Relaxed surfaces of WC (Pm-3m)

Miller indices refer to the conventional cell with roughly a = 4.1 Å. A slab's termination, or an adsorbate's site, needn't be the most stable one. Unless it was free, the lattice is the bulk crystal's, which may come from another functional.

A (111) slab (30 C and 30 W atoms), relaxed in r2SCAN:
60
Lattice="5.9449 0 0 0 10.2968 0 0 0 26.8749" pbc="T T F"
C 0.947 0.493 7.204
C 5.775 10.151 7.505
C 3.064 5.141 7.801
W 0.133 1.779 8.745
W 1.553 4.272 8.822
W 4.572 4.273 8.833
W 3.056 6.891 8.84
W 4.415 9.376 8.786
W 1.651 9.456 8.755
C 1.685 2.49 9.709
C 4.438 2.482 9.668
C 0.09 5.316 9.674
C 4.674 7.64 9.709
C 1.444 7.686 9.672
C 3.035 0.13 9.752
W 1.527 0.841 11.044
W 4.578 0.839 11.03
W 3.051 3.458 11.014
W 1.591 6.005 11.029
W 4.53 5.993 11.048
W 0.083 8.609 11.046
C 0.067 1.759 12.195
C 1.553 4.285 12.227
C 4.569 4.27 12.222
C 3.051 6.883 12.244
C 1.59 9.413 12.207
C 4.492 9.414 12.203
W 3.051 0 13.437
W 1.548 2.572 13.42
W 4.538 2.569 13.443
W 0.071 5.148 13.437
W 4.538 7.727 13.432
W 1.548 7.724 13.455
C 3.051 3.413 14.631
C 1.553 6.012 14.647
C 1.59 0.884 14.668
C 4.492 0.883 14.672
C 4.569 6.027 14.653
C 0.067 8.538 14.68
W 0.083 1.688 15.829
W 1.591 4.292 15.846
W 4.53 4.304 15.827
W 1.527 9.456 15.831
W 4.578 9.458 15.845
W 3.051 6.839 15.861
C 3.035 10.166 17.123
C 1.444 2.611 17.203
C 4.674 2.656 17.166
C 0.09 4.981 17.201
C 1.685 7.807 17.166
C 4.438 7.815 17.207
W 3.056 3.406 18.035
W 4.572 6.024 18.042
W 1.651 0.841 18.12
W 4.415 0.921 18.088
W 1.553 6.025 18.053
W 0.133 8.517 18.13
C 3.064 5.156 19.074
C 5.775 0.146 19.37
C 0.947 9.804 19.671

A (111) slab (15 C and 15 W atoms), relaxed in r2SCAN with the first 12 atoms held:
30
Lattice="5.9449 0 0 2.9724 5.1484 0 0 0 25.6614" pbc="T T F"
W 5.945 1.716 11.01
W 4.459 4.29 11.01
W 7.431 4.29 11.01
C 1.486 0.858 12.224
C 4.459 0.858 12.224
C 2.972 3.432 12.224
W 2.972 0 13.437
W 1.486 2.574 13.437
W 4.459 2.574 13.437
C 5.945 1.716 14.651
C 4.459 4.29 14.651
C 7.431 4.29 14.651
C 5.945 0.857 7.247
C 3.715 4.72 7.247
C 8.175 4.72 7.247
W 1.563 0.902 8.732
W 4.382 0.902 8.732
W 2.972 3.344 8.732
C 4.533 2.617 9.745
C 7.357 2.617 9.745
C 5.945 5.062 9.745
W 1.48 0.855 15.84
W 4.465 0.855 15.84
W 2.972 3.439 15.84
C 2.972 0.128 17.237
C 1.597 2.51 17.237
C 4.348 2.51 17.237
W 5.945 1.705 18.03
W 4.449 4.296 18.03
W 7.441 4.296 18.03

A (100) slab (24 C and 24 W atoms), relaxed in r2SCAN:
48
Lattice="5.9449 0 0 0 5.9449 0 0 0 31.5546" pbc="T T F"
W 3.786 0 7.675
C 2.82 1.654 8.112
C 2.82 4.291 8.112
C 2.684 2.972 8.661
C 5.594 0 8.767
W 1.166 1.423 9.526
W 1.166 4.521 9.526
W 4.359 1.593 9.701
W 4.359 4.352 9.701
C 1.365 1.524 11.472
C 1.365 4.421 11.472
W 2.767 0 11.582
C 4.33 1.461 11.642
C 4.33 4.484 11.642
W 5.804 2.972 11.709
W 1.367 1.486 13.606
W 1.367 4.459 13.606
C 5.829 0 13.711
W 4.34 1.48 13.743
C 2.856 2.972 13.712
W 4.34 4.465 13.743
C 1.354 1.468 15.724
C 1.354 4.477 15.724
W 2.87 0 15.778
C 4.327 1.504 15.83
W 5.843 2.972 15.777
C 4.327 4.441 15.83
C 5.828 0 17.843
W 1.368 1.493 17.812
C 2.857 2.972 17.844
W 1.368 4.452 17.812
W 4.339 1.487 17.948
W 4.339 4.458 17.948
W 2.832 0 19.846
C 1.358 1.511 19.913
C 1.358 4.433 19.913
W 5.74 2.972 19.973
C 4.338 1.449 20.083
C 4.338 4.496 20.083
W 1.387 1.38 21.853
W 1.387 4.565 21.853
W 4.139 1.549 22.028
W 4.139 4.396 22.028
C 2.621 2.972 22.788
C 5.656 0 22.894
C 5.793 1.319 23.443
C 5.793 4.626 23.443
W 0.814 2.972 23.879

A (211) slab (18 C and 18 W atoms), relaxed in r2SCAN with the first 18 atoms held:
36
Lattice="5.9449 0 0 0 7.281 0 0 0 25.8949" pbc="T T F"
C 1.486 1.213 10.802
C 4.459 1.213 10.802
W 1.486 4.854 10.802
W 4.459 4.854 10.802
W 0 0 11.66
C 0 3.64 11.66
W 1.486 2.427 12.518
W 4.459 2.427 12.518
C 1.486 6.067 12.518
C 4.459 6.067 12.518
C 2.972 1.213 13.376
W 2.972 4.854 13.376
W 1.486 0 14.235
W 4.459 0 14.235
C 1.486 3.64 14.235
C 4.459 3.64 14.235
W 0 2.427 15.093
C 0 6.067 15.093
C 0 6.712 8.075
W 0 4.715 8.524
C 1.522 3.566 8.943
C 4.423 3.566 8.943
W 1.532 7.265 9.287
W 4.412 7.265 9.287
C 2.972 5.994 9.778
W 2.972 2.537 9.88
W 1.453 4.819 15.786
W 4.492 4.819 15.786
C 1.381 1.137 16.014
C 4.564 1.137 16.014
W 2.972 0.099 16.594
C 2.972 5.497 17.271
W 1.505 2.509 17.443
W 4.441 2.509 17.443
C 2.972 4.11 17.369
C 0 2.522 18.609
